Relaxed structures from a DFT study of an O vacancy near the interface of HfO2/SiO2 on Si(110)

They can include metastable forms and reference structures, such as a clean host or a free molecule. Learned potentials proposed many of the starting structures, and made any amorphous part.

A periodic cell (H4Hf34O129Si122, charge +2), relaxed in r2SCAN:
289
Lattice="10.8885 0 0 0 11.549 0 -0.6497 0.8591 35.8661" pbc="T T T"
Si 2.38 5.848 0.156
Si 7.995 6.003 0.212
Si 6.68 7.973 0.226
Si 2.518 9.867 0.244
Si 6.737 3.957 0.295
Si 1.168 7.907 0.305
Si 7.881 10.026 0.321
Si 2.559 2.131 0.44
Si 1.204 0.226 0.545
Si 6.479 0.364 0.513
Si 8.074 2.046 0.496
Si 1.081 3.937 0.509
Si 3.905 5.964 2.056
Si 5.334 4.072 2.23
Si 9.307 5.979 2.223
Si 5.28 7.909 2.154
Si 3.866 9.803 2.208
Si 9.303 9.848 2.248
Si 3.912 2.185 2.342
Si 10.696 7.913 2.257
Si 5.155 0.208 2.386
Si 10.729 0.172 2.427
Si 9.406 2.102 2.396
Si 10.664 4.057 2.414
Si 2.563 5.991 4.079
Si 6.592 7.897 4.13
Si 6.614 0.19 4.225
Si 7.954 2.124 4.234
Si 2.515 2.165 4.229
Si 6.636 4.078 4.187
Si 7.982 6 4.167
Si 1.162 7.895 4.181
Si 2.538 9.799 4.175
Si 7.964 9.812 4.186
Si 1.221 0.192 4.273
Si 1.18 4.095 4.272
Si 5.249 0.206 6.129
Si 10.694 0.202 6.129
Si 3.907 2.144 6.118
Si 9.341 2.137 6.149
Si 5.254 4.073 6.092
Si 3.886 5.99 6.053
Si 9.333 5.997 6.101
Si 5.251 7.901 6.064
Si 10.71 7.904 6.119
Si 3.904 9.822 6.105
Si 9.331 9.821 6.116
Si 10.693 4.077 6.184
Si 1.192 0.207 8.003
Si 6.602 0.216 8.049
Si 2.539 2.141 8.03
Si 6.617 4.064 8.012
Si 2.542 5.98 8.015
Si 7.963 5.999 8.009
Si 1.192 7.917 8.034
Si 6.586 7.905 7.993
Si 2.549 9.835 8.044
Si 7.948 9.824 8.038
Si 7.972 2.14 8.076
Si 1.18 4.062 8.104
Si 10.665 11.747 9.847
Si 5.261 4.044 9.938
Si 9.381 6.009 9.881
Si -0.175 7.937 9.943
Si 5.224 7.911 9.916
Si 3.865 2.144 9.975
Si 9.366 2.142 9.994
Si 10.697 4.087 10.037
Si 3.892 5.959 9.963
Si 3.877 9.842 10.011
Si 9.319 9.838 9.953
Si 5.239 11.761 9.969
Si 6.833 4.04 11.718
Si 6.695 7.907 11.733
Si 1.084 11.741 11.736
Si 2.317 2.189 11.785
Si 8.069 6.023 11.791
Si 2.497 5.966 11.892
Si 1.203 7.9 11.854
Si 8.026 9.848 11.937
Si 6.634 11.779 11.855
Si 8.074 2.063 11.977
Si 2.499 9.864 11.958
Si 0.989 4.091 12.104
Si 3.767 2.26 13.541
Si 5.357 4.133 13.455
Si 5.418 8.077 13.645
Si 5.155 0.425 13.658
Si 4.017 6.143 13.676
Si -0.142 11.735 13.704
Si 9.256 6.018 13.802
Si -0.089 7.802 13.778
Si 9.481 9.709 13.845
Si 4.048 9.929 13.766
Si 9.189 1.907 14.103
Si 10.397 3.997 14.123
O 1.232 0.355 14.666
H 5.809 0.766 14.924
H 8.262 6.229 14.893
O 6.37 8.361 14.943
O 3.113 2.762 15.122
O 5.539 4.028 15.235
Si 3.921 4.141 15.19
O 3.297 5.612 15.207
O 0.837 7.834 15.173
O 8.763 9.352 15.298
O 8.215 1.504 15.402
O 3.838 9.637 15.385
O 0.203 4.195 15.635
Si 7.282 9.242 15.946
O 6.85 10.804 16.124
Si 1.272 11.562 16.237
O 0.428 10.191 16.377
Si 7.617 0.604 16.642
Si 0.891 8.649 16.562
Si 3.433 9.888 16.915
O 2.73 11.354 16.897
O 0.575 1.192 17.032
Si -0.19 4.488 17.166
O 2.372 8.688 17.224
O 9.331 5.349 17.332
O 7.177 8.483 17.351
O 6.524 1.432 17.539
O -0.124 8.056 17.641
O 8.806 11.697 17.647
O 1.006 5.293 17.9
O 10.43 3.171 18.062
O 4.519 9.895 18.114
Si 0.516 1.952 18.43
Si 8.618 5.752 18.708
O 7.026 5.892 18.665
O 1.992 2.361 19.025
Si 6.517 1.818 19.127
O 8.982 7.323 19.167
Hf 6.86 7.957 19.198
Si 10.475 8.017 19.212
O 7.285 3.2 19.342
Si 1.251 5.562 19.5
Hf 9.14 11.149 19.504
Hf 3.598 3.657 19.629
O 2.852 5.535 19.631
O -0.047 1.019 19.66
O 4.99 2.089 19.73
O 4.791 7.903 19.709
Si 4.239 9.48 19.684
O 0.63 7.011 19.919
O 7.737 9.654 19.855
O 7.268 0.641 19.991
O 10.391 9.453 19.958
O 9.003 4.984 20.084
O 2.755 9.821 20.171
O 0.617 4.406 20.432
O 5.012 4.813 20.591
Hf 7.009 4.569 20.753
O 5.266 10.13 20.75
O 6.752 6.739 21.036
Hf 1.611 1.402 21.148
O 3.01 2.998 21.288
Hf 4.582 6.702 21.529
O 9.068 11.312 21.534
Hf 6.945 10.771 21.618
O 3.222 12.044 21.824
Hf 10.138 4.677 21.907
O 0.761 11.201 21.999
O 6.416 3.052 22.064
O 9.614 7.441 22.095
O 3.143 7.99 22.053
Hf 4.644 2.095 22.17
Hf 10.039 9.441 22.23
Hf 2.549 9.993 22.196
O 8.11 5.027 22.541
O 7.842 9.204 22.555
O 9.499 2.896 22.678
O 5.688 11.981 22.674
O 3.436 5.594 22.822
Hf 7.803 7.138 22.828
O 1.054 2.143 22.869
O 0.574 5.536 22.977
O 0.989 8.794 22.963
O 5.676 7.431 23.15
Hf 10.149 0.893 23.283
Hf 1.807 6.979 23.483
O 3.769 2.913 23.797
Hf 7.626 2.953 23.762
O 3.844 10.026 23.809
O 8.263 1.029 23.907
O 9.798 10.487 23.892
O 5.995 4.713 24.452
Hf 4.03 4.889 24.606
Hf 4.935 8.499 24.698
O 6.371 10.101 24.651
Hf 5.05 11.652 24.667
O 6.049 1.907 24.765
Hf 1.944 2.292 24.828
O 8.371 6.771 24.766
O 3.381 7.131 24.84
O 0.215 1.142 25.048
O 3.198 0.761 25.308
O 2.102 4.283 25.327
O 0.727 6.794 25.355
Hf 8.341 10.482 25.474
O 7.983 3.538 25.657
Hf 7.18 5.467 26.034
O 5.884 7.088 26.04
O 9.847 9.226 26.039
Hf 9.853 7.336 26.135
O 8.896 12.002 26.513
Hf 6.454 2.364 26.741
O 3.894 5.452 26.696
O 4.588 9.276 26.659
O 5.414 11.828 26.692
O 1.628 2.024 26.926
Hf 1.748 5.693 26.882
O 7.438 9.711 27.09
Hf -0.072 12.046 27.088
O 4.409 2.572 27.181
O 8.616 6.145 27.336
O 6.226 4.309 27.385
O 1.764 10.838 27.425
Hf 3.301 0.782 27.467
Hf 4.499 7.362 27.529
O 0.158 4.622 27.592
O 2.497 7.581 27.637
O -0.025 7.333 27.964
Hf 5.849 10.199 28.01
Hf 1.134 9.039 28.288
Hf 4.416 4.178 28.442
O -0.406 1.727 28.519
O 2.474 4.544 28.513
O 10.37 10.413 28.481
O 6.806 1.812 28.568
Hf 1.051 3.027 28.75
Hf 9.781 5.645 28.998
O 5.43 8.501 29
O 4.355 11.437 29.042
O 4.911 6.055 29.074
O 2.662 1.807 29.285
O 7.958 11.329 29.508
O 8.258 4.62 29.756
Si 9.402 10.611 29.78
Si 7.301 1.206 29.965
O 1.711 8.966 30.104
O 0.199 4.334 30.156
O 8.958 9.162 30.236
O 4.693 3.287 30.315
Hf 4.122 1.134 30.637
O 8.37 2.183 30.65
O 9.766 6.792 30.602
Hf 5.352 7.178 30.707
O 6.053 0.917 30.941
O 10.276 11.426 30.858
Si 8.175 3.733 31.1
O 7.218 7.41 31.159
Si 8.754 7.891 31.194
O 3.977 8.384 31.379
Si 2.382 8.454 31.509
O 0.393 2.266 31.592
Si 0.05 3.859 31.722
Si 5.185 4.016 31.73
O 4.794 5.556 31.757
O 6.783 3.879 31.898
O 1.796 6.989 31.878
Si -0.284 0.854 32.09
O 9.393 4.076 32.135
O 3.267 11.727 32.114
O 1.106 4.611 32.682
O 9.069 8.396 32.697
O 1.983 9.451 32.704
O 4.408 3.027 32.787
O 9.244 1.109 32.914
O 0.808 11.72 33.046
Si 2.241 10.99 33.127
Si 1.282 6.165 33.163
O -0.189 6.613 33.635
Si 9.589 7.698 34.04
Si 4.325 3.018 34.423
Si 8.945 1.148 34.49
O 2.266 6.398 34.453
O 2.709 10.96 34.69
O 8.39 6.925 34.806
O 8.124 2.487 34.907
O 2.78 3.044 34.894
O 5.09 4.378 34.901
H 5.116 8.821 34.909
O 8.172 11.323 34.894
O 5.005 1.657 34.992
O -0.631 8.836 34.977
O -0.512 1.259 35.194
H -0.522 4.627 35.242

A periodic cell (H4Hf34O129Si122, charge +1, net moment 1 μB), relaxed in r2SCAN:
289
Lattice="10.8885 0 0 0 11.549 0 -0.6497 0.8591 35.8661" pbc="T T T"
Si 2.39 5.852 0.165
Si 8.006 6 0.244
Si 6.694 7.973 0.245
Si 2.532 9.867 0.246
Si 6.747 3.959 0.321
Si 1.173 7.91 0.312
Si 7.893 10.032 0.327
Si 1.216 0.227 0.55
Si 6.487 0.37 0.514
Si 8.087 2.048 0.503
Si 2.572 2.134 0.452
Si 1.092 3.94 0.521
Si 3.914 5.963 2.073
Si 9.319 5.978 2.249
Si 5.291 7.908 2.172
Si 3.875 9.802 2.217
Si 5.343 4.069 2.255
Si 10.708 7.914 2.271
Si 9.313 9.85 2.259
Si 5.168 0.207 2.392
Si 10.745 0.172 2.438
Si 9.417 2.1 2.406
Si 3.919 2.182 2.36
Si 10.678 4.055 2.429
Si 2.575 5.987 4.105
Si 6.623 0.187 4.237
Si 7.967 2.121 4.249
Si 6.643 4.073 4.216
Si 7.992 5.996 4.192
Si 1.172 7.892 4.199
Si 6.601 7.893 4.152
Si 2.55 9.796 4.189
Si 7.977 9.808 4.202
Si 1.23 0.188 4.291
Si 2.528 2.16 4.255
Si 1.19 4.09 4.292
Si 5.261 0.201 6.145
Si 10.705 0.196 6.15
Si 5.268 4.066 6.129
Si 3.896 5.982 6.088
Si 9.342 5.99 6.127
Si 5.262 7.894 6.089
Si 10.723 7.896 6.141
Si 3.915 9.815 6.121
Si 9.342 9.814 6.137
Si 3.916 2.139 6.15
Si 9.35 2.132 6.168
Si 10.706 4.07 6.206
Si 1.205 0.198 8.024
Si 7.971 5.988 8.035
Si 6.593 7.894 8.022
Si 6.613 0.208 8.067
Si 2.555 2.135 8.072
Si 7.981 2.134 8.097
Si 1.191 4.054 8.13
Si 6.62 4.056 8.06
Si 2.56 5.968 8.063
Si 1.206 7.906 8.058
Si 2.562 9.825 8.062
Si 7.958 9.814 8.06
Si 9.388 5.998 9.906
Si 5.23 7.892 9.947
Si 10.676 11.736 9.866
Si 3.876 2.143 10.026
Si 9.379 2.13 10.01
Si 5.29 4.033 10.011
Si 3.9 5.938 10.029
Si -0.162 7.921 9.967
Si 3.891 9.831 10.028
Si 9.329 9.822 9.977
Si 5.249 11.757 9.986
Si -0.183 4.077 10.06
Si 1.105 11.738 11.748
Si 6.824 4.027 11.832
Si 8.067 6.002 11.806
Si 6.683 7.882 11.777
Si 2.349 2.177 11.86
Si 1.225 7.876 11.873
Si 8.013 9.829 11.948
Si 6.642 11.775 11.871
Si 8.084 2.06 11.981
Si 2.525 5.946 11.986
Si 2.503 9.85 11.968
Si 1.007 4.077 12.118
Si 5.131 0.436 13.639
Si 3.801 2.331 13.625
Si 5.336 4.105 13.566
Si 5.371 8.018 13.68
Si -0.137 11.712 13.702
Si 4.039 6.029 13.808
Si 9.267 6.009 13.807
Si -0.082 7.792 13.785
Si 9.479 9.693 13.841
Si 4.069 9.923 13.755
Si 9.211 1.896 14.099
Si 10.414 3.991 14.124
O 1.24 11.848 14.668
H 5.829 0.709 14.899
H 8.277 6.222 14.903
O 6.348 8.342 14.962
O 3.22 2.772 15.185
O 0.843 7.829 15.184
O 5.579 3.971 15.274
O 3.431 5.511 15.327
O 8.755 9.341 15.296
O 8.227 1.487 15.393
O 3.827 9.685 15.384
O 0.223 4.207 15.638
Si 4.026 4.059 15.818
Si 7.272 9.232 15.934
O 6.843 10.79 16.129
Si 1.256 11.544 16.242
O 0.417 10.172 16.417
Si 7.611 0.595 16.62
Si 0.908 8.636 16.573
Si 3.432 9.907 16.913
O 2.698 11.358 16.943
O 0.524 1.184 16.994
Si -0.176 4.494 17.162
O 2.393 8.687 17.225
O 9.357 5.377 17.331
O 7.185 8.484 17.352
O 6.522 1.43 17.519
O 8.789 11.685 17.643
O -0.086 8.019 17.662
O 1.021 5.265 17.939
O 10.399 3.174 18.042
O 4.529 9.917 18.108
Si 0.483 1.948 18.388
O 7.031 5.888 18.649
Si 8.624 5.76 18.697
O 1.96 2.357 18.973
Si 6.519 1.812 19.102
O 8.974 7.331 19.165
Hf 6.853 7.953 19.182
Si 10.475 8.006 19.222
O 7.299 3.186 19.331
Hf 3.61 3.682 19.463
Si 1.232 5.542 19.54
Hf 9.127 11.14 19.488
O -0.071 1.02 19.631
O 4.993 2.087 19.707
O 2.831 5.544 19.71
O 4.778 7.906 19.679
Si 4.231 9.484 19.664
O 7.721 9.645 19.868
O 7.255 0.631 19.976
O 0.596 6.984 19.96
O 10.384 9.447 19.958
O 8.997 4.991 20.077
O 2.739 9.813 20.136
O 0.589 4.371 20.447
O 5.01 4.799 20.501
Hf 7 4.568 20.723
O 5.241 10.124 20.755
O 6.721 6.73 21.021
Hf 1.596 1.446 21.084
O 3.006 3.009 21.155
Hf 4.541 6.681 21.467
O 9.051 11.309 21.523
Hf 6.926 10.775 21.609
O 3.194 12.059 21.764
Hf 10.112 4.677 21.907
Hf 4.614 2.114 22.045
O 6.398 3.068 22.046
O 3.119 7.986 22.024
O 0.744 11.221 21.974
O 9.578 7.446 22.089
Hf 2.517 10.008 22.148
Hf 10.011 9.442 22.22
O 8.087 5.03 22.526
O 7.82 9.214 22.574
O 5.662 12.016 22.631
O 9.47 2.895 22.675
O 1.039 2.171 22.819
O 3.42 5.587 22.787
Hf 7.766 7.135 22.816
O 0.968 8.799 22.933
O 0.551 5.548 22.97
O 5.637 7.426 23.116
Hf 10.14 0.897 23.239
Hf 1.792 6.989 23.452
O 3.763 2.905 23.722
Hf 7.598 2.943 23.746
O 3.807 10.039 23.766
O 8.241 1.007 23.875
O 9.803 10.502 23.879
O 5.986 4.703 24.438
Hf 4.022 4.874 24.554
Hf 4.9 8.511 24.647
O 6.32 10.13 24.616
Hf 5.002 11.684 24.607
O 6.053 1.901 24.774
Hf 1.922 2.304 24.767
O 8.353 6.748 24.75
O 3.356 7.128 24.817
O 0.199 1.163 25.008
O 3.157 0.78 25.264
O 2.096 4.288 25.279
O 0.706 6.812 25.343
Hf 8.303 10.526 25.421
O 7.971 3.539 25.641
Hf 7.163 5.465 26.019
O 5.873 7.097 26.004
O 9.761 9.225 26
Hf 9.824 7.342 26.12
O 8.887 12.029 26.478
O 4.542 9.263 26.614
O 5.323 11.826 26.649
Hf 6.45 2.361 26.734
O 3.895 5.44 26.657
Hf 1.751 5.693 26.827
O 1.609 2.05 26.889
O 7.393 9.798 27.063
Hf -0.09 12.072 27.055
O 4.404 2.581 27.169
O 8.593 6.152 27.327
Hf 3.273 0.802 27.428
O 6.231 4.298 27.391
O 1.751 10.85 27.384
Hf 4.478 7.357 27.483
O 0.15 4.66 27.566
O 2.469 7.57 27.606
O -0.082 7.392 27.967
Hf 5.776 10.214 27.954
Hf 1.126 9.051 28.267
Hf 4.405 4.186 28.425
O 6.808 1.716 28.531
O -0.422 1.754 28.488
O 2.465 4.561 28.479
O -0.51 10.448 28.459
Hf 1.041 3.047 28.715
Hf 9.774 5.668 28.984
O 4.904 6.065 29.039
O 5.388 8.509 28.954
O 4.318 11.447 29.018
O 2.646 1.834 29.26
O 7.997 11.309 29.583
O 8.255 4.624 29.73
Si 9.458 10.63 29.795
Si 7.303 1.182 29.961
O 0.196 4.346 30.133
O 1.721 8.974 30.08
O 4.687 3.297 30.306
O 9.105 9.161 30.262
Hf 4.109 1.146 30.61
O 8.353 2.191 30.629
O 9.755 6.762 30.627
Hf 5.352 7.204 30.663
O 6.036 0.918 30.921
O -0.54 11.458 30.851
Si 8.172 3.742 31.078
O 7.22 7.485 31.081
Si 8.773 7.9 31.194
O 3.982 8.4 31.362
Si 2.387 8.475 31.493
O 0.408 2.292 31.596
Si 0.052 3.882 31.703
Si 5.186 4.035 31.718
O 4.81 5.581 31.722
O 6.784 3.895 31.881
O 1.798 7.016 31.88
Si -0.255 0.879 32.099
O 9.392 4.083 32.112
O 3.276 11.754 32.108
O 1.108 4.637 32.66
O 9.03 8.374 32.718
O 1.985 9.484 32.676
O 4.413 3.067 32.793
O 9.261 1.114 32.912
Si 2.258 11.011 33.129
O 0.832 11.758 33.068
Si 1.285 6.185 33.161
O -0.188 6.622 33.632
Si 9.584 7.693 34.057
Si 4.338 3.04 34.43
Si 8.954 1.152 34.492
O 2.267 6.409 34.452
O 2.728 10.954 34.689
O 8.405 6.908 34.838
O 8.132 2.492 34.907
O 2.793 3.057 34.904
O 5.102 4.395 34.918
H 5.134 8.812 34.925
O 8.178 11.328 34.891
O 5.02 1.674 34.988
O -0.628 8.838 34.98
O -0.507 1.262 35.203
H -0.506 4.628 35.249

A periodic cell (H4Hf34O129Si122, charge -1, net moment 1 μB), relaxed in r2SCAN:
289
Lattice="10.8885 0 0 0 11.549 0 -0.6497 0.8591 35.8661" pbc="T T T"
Si 2.419 5.886 0.186
Si 8.037 6.034 0.29
Si 1.198 7.943 0.327
Si 6.733 8.014 0.279
Si 2.561 9.899 0.26
Si 6.779 3.997 0.356
Si 7.932 10.074 0.351
Si 6.523 0.414 0.531
Si 8.126 2.087 0.522
Si 2.608 2.173 0.484
Si 1.251 0.267 0.564
Si 1.124 3.977 0.552
Si 3.945 5.995 2.101
Si 5.324 7.94 2.201
Si 3.906 9.835 2.234
Si 5.376 4.1 2.287
Si 9.349 6.01 2.289
Si 10.74 7.945 2.292
Si 9.345 9.886 2.287
Si 5.204 0.24 2.408
Si 9.449 2.132 2.431
Si 3.951 2.214 2.395
Si 10.782 0.204 2.455
Si 10.711 4.087 2.461
Si 2.603 6.006 4.134
Si 8.015 6.016 4.225
Si 1.202 7.913 4.223
Si 6.627 7.915 4.186
Si 2.577 9.817 4.206
Si 8.004 9.829 4.228
Si 1.257 0.211 4.316
Si 6.648 0.207 4.263
Si 7.991 2.14 4.272
Si 2.555 2.179 4.288
Si 1.218 4.111 4.328
Si 6.667 4.095 4.254
Si 3.913 5.985 6.129
Si 5.278 7.894 6.117
Si 3.929 9.817 6.147
Si 5.274 0.2 6.169
Si 10.72 0.197 6.169
Si 3.93 2.142 6.194
Si 9.366 2.136 6.197
Si 5.283 4.065 6.167
Si 10.721 4.069 6.234
Si 9.359 5.993 6.16
Si 10.741 7.894 6.164
Si 9.362 9.817 6.168
Si 1.213 11.732 8.05
Si 2.56 2.116 8.112
Si 7.987 2.115 8.119
Si 6.624 4.039 8.111
Si 2.569 5.943 8.105
Si 7.976 5.966 8.06
Si 1.213 7.882 8.091
Si 6.604 7.879 8.055
Si 2.566 9.804 8.082
Si 7.968 9.792 8.083
Si 6.622 11.739 8.092
Si 1.195 4.037 8.164
Si 9.376 5.957 9.942
Si 10.67 11.701 9.883
Si 9.374 2.095 10.033
Si 5.226 7.848 9.97
Si -0.165 7.873 9.998
Si 3.894 9.793 10.046
Si 9.329 9.782 10.009
Si 5.243 11.725 10
Si 3.871 2.113 10.077
Si 5.291 3.995 10.069
Si 10.701 4.038 10.086
Si 3.899 5.898 10.085
Si 8.034 5.944 11.832
Si 6.649 7.825 11.82
Si 1.115 11.704 11.754
Si 2.367 2.138 11.935
Si 6.775 3.978 11.934
Si 1.237 7.814 11.896
Si 6.628 11.738 11.887
Si 8.068 2.025 11.991
Si 2.493 9.8 11.973
Si 7.981 9.777 11.96
Si 1.013 4.035 12.137
Si 2.549 5.89 12.06
Si 5.104 0.401 13.64
Si 5.332 4.034 13.737
Si 5.32 7.932 13.722
Si 4.069 9.877 13.742
Si -0.143 11.654 13.692
Si 3.773 2.308 13.761
Si 9.256 5.964 13.815
Si -0.089 7.745 13.79
Si 9.466 9.642 13.83
Si 4.014 5.924 13.959
Si 9.223 1.853 14.087
Si 10.415 3.95 14.115
O 1.234 11.759 14.67
H 5.843 0.607 14.889
H 8.279 6.17 14.924
O 6.315 8.299 14.994
O 0.829 7.795 15.202
O 3.235 2.703 15.308
O 8.744 9.297 15.294
O 8.242 1.435 15.389
O 5.569 3.887 15.41
O 3.805 9.697 15.382
O 3.448 5.408 15.459
O 0.225 4.188 15.634
Si 7.263 9.192 15.926
Si 4.036 3.956 16.15
O 6.838 10.746 16.147
Si 1.233 11.5 16.246
O 0.399 10.128 16.466
Si 7.614 0.553 16.602
Si 0.916 8.597 16.586
Si 3.424 9.898 16.907
O 0.474 1.15 16.962
O 2.662 11.332 16.98
Si -0.179 4.476 17.149
O 2.408 8.66 17.229
O 9.364 5.376 17.321
O 7.199 8.46 17.36
O 6.543 1.401 17.507
O 8.786 11.635 17.64
O -0.045 7.963 17.699
O 10.368 3.154 18.02
O 1.002 5.229 17.966
O 4.536 9.917 18.094
Si 0.465 1.933 18.343
Si 8.637 5.754 18.687
O 7.044 5.875 18.654
O 1.936 2.348 18.92
Si 6.537 1.797 19.076
Hf 3.671 3.715 19.23
O 8.979 7.321 19.172
Hf 6.859 7.942 19.175
Si 10.491 7.97 19.248
O 7.33 3.161 19.324
Hf 9.142 11.119 19.474
O -0.081 1.014 19.608
Si 1.225 5.487 19.562
Si 4.233 9.481 19.641
O 5.014 2.076 19.677
O 2.824 5.514 19.723
O 4.773 7.901 19.659
O 7.728 9.624 19.888
O 7.268 0.615 19.965
O 0.578 6.925 20.008
O 10.398 9.419 19.973
O 9.007 4.985 20.07
O 2.736 9.805 20.108
O 5.02 4.795 20.399
O 0.581 4.311 20.468
Hf 6.999 4.562 20.687
O 5.238 10.117 20.741
Hf 1.602 1.515 21.012
O 3.017 2.997 21.021
O 6.701 6.719 21.015
Hf 4.513 6.655 21.406
O 9.049 11.298 21.516
Hf 6.92 10.779 21.595
O 3.168 0.52 21.723
Hf 4.581 2.132 21.922
Hf 10.098 4.667 21.901
O 6.375 3.088 22.029
O 3.101 7.976 21.994
O 0.731 11.231 21.963
O 9.55 7.449 22.085
Hf 2.485 10.027 22.103
Hf 9.994 9.441 22.218
O 8.074 5.027 22.51
O 7.809 9.224 22.606
O 5.645 12.039 22.586
O 9.445 2.887 22.664
O 1.025 2.197 22.779
O 3.41 5.577 22.752
Hf 7.741 7.128 22.805
O 0.954 8.798 22.913
O 0.533 5.554 22.963
O 5.609 7.421 23.089
Hf 10.145 0.896 23.192
Hf 1.785 6.994 23.416
O 3.753 2.907 23.664
Hf 7.574 2.93 23.718
O 3.774 10.047 23.726
O 8.223 0.983 23.837
O 9.82 10.519 23.877
O 5.979 4.699 24.424
Hf 4.016 4.854 24.503
Hf 4.958 11.712 24.538
Hf 4.87 8.522 24.597
O 6.272 10.156 24.585
Hf 1.903 2.319 24.705
O 8.344 6.714 24.735
O 6.05 1.897 24.768
O 3.335 7.126 24.796
O 0.185 1.186 24.973
O 3.12 0.799 25.222
O 2.088 4.296 25.239
O 0.692 6.827 25.332
Hf 8.27 10.563 25.36
O 7.957 3.534 25.618
Hf 7.15 5.461 26.001
O 5.87 7.107 25.972
O 9.671 9.211 25.956
Hf 9.801 7.34 26.102
O 8.881 12.049 26.437
O 3.901 5.432 26.623
O 4.505 9.256 26.57
O 5.248 11.829 26.602
Hf 6.443 2.358 26.716
Hf 1.758 5.697 26.777
O 1.594 2.076 26.857
O 7.356 9.881 27.031
Hf -0.107 12.098 27.02
O 4.401 2.591 27.16
O 8.576 6.156 27.317
O 1.737 10.862 27.346
Hf 3.247 0.823 27.387
O 6.239 4.285 27.393
Hf 4.466 7.358 27.438
O 0.147 4.701 27.542
O 2.45 7.567 27.581
Hf 5.719 10.235 27.896
O -0.127 7.447 27.965
Hf 1.121 9.065 28.251
Hf 4.4 4.197 28.41
O 2.462 4.576 28.449
O -0.505 10.481 28.441
O 6.812 1.637 28.488
O -0.44 1.788 28.45
Hf 1.033 3.07 28.686
O 5.363 8.523 28.907
Hf 9.772 5.698 28.972
O 4.909 6.078 29.004
O 4.286 11.462 28.989
O 2.629 1.858 29.236
O 8.029 11.298 29.633
O 8.258 4.638 29.706
Si 9.505 10.658 29.807
Si 7.306 1.168 29.943
O 0.199 4.371 30.11
O 1.734 8.988 30.058
O 4.679 3.314 30.301
O 9.226 9.182 30.3
Hf 4.099 1.163 30.578
O 8.339 2.205 30.596
O 9.745 6.76 30.636
Hf 5.365 7.237 30.619
O -0.488 11.512 30.837
O 6.025 0.925 30.889
O 7.231 7.568 31.017
Si 8.175 3.754 31.053
Si 8.794 7.927 31.201
O 3.994 8.42 31.335
Si 2.399 8.501 31.478
O 0.431 2.331 31.589
Si 0.062 3.917 31.686
Si 5.191 4.061 31.71
O 4.838 5.613 31.684
O 6.791 3.912 31.858
O 1.808 7.049 31.88
Si -0.227 0.919 32.103
O 9.396 4.096 32.084
O 3.291 11.787 32.096
O 1.115 4.676 32.641
O 9.004 8.372 32.738
O 2.006 9.522 32.651
O 4.428 3.125 32.81
O 9.288 1.15 32.916
Si 2.281 11.042 33.13
O 0.859 11.794 33.066
Si 1.293 6.218 33.167
O -0.187 6.646 33.614
Si 9.596 7.715 34.078
Si 8.994 1.194 34.507
Si 4.372 3.091 34.454
O 2.273 6.443 34.453
O 2.751 10.977 34.684
O 8.174 2.536 34.917
O 2.828 3.107 34.928
O 5.142 4.444 34.935
O 8.436 6.93 34.876
O 8.22 11.371 34.908
O 5.058 1.721 34.995
H 5.177 8.847 34.953
O -0.591 8.864 34.973
O -0.458 1.306 35.196
H -0.465 4.666 35.272
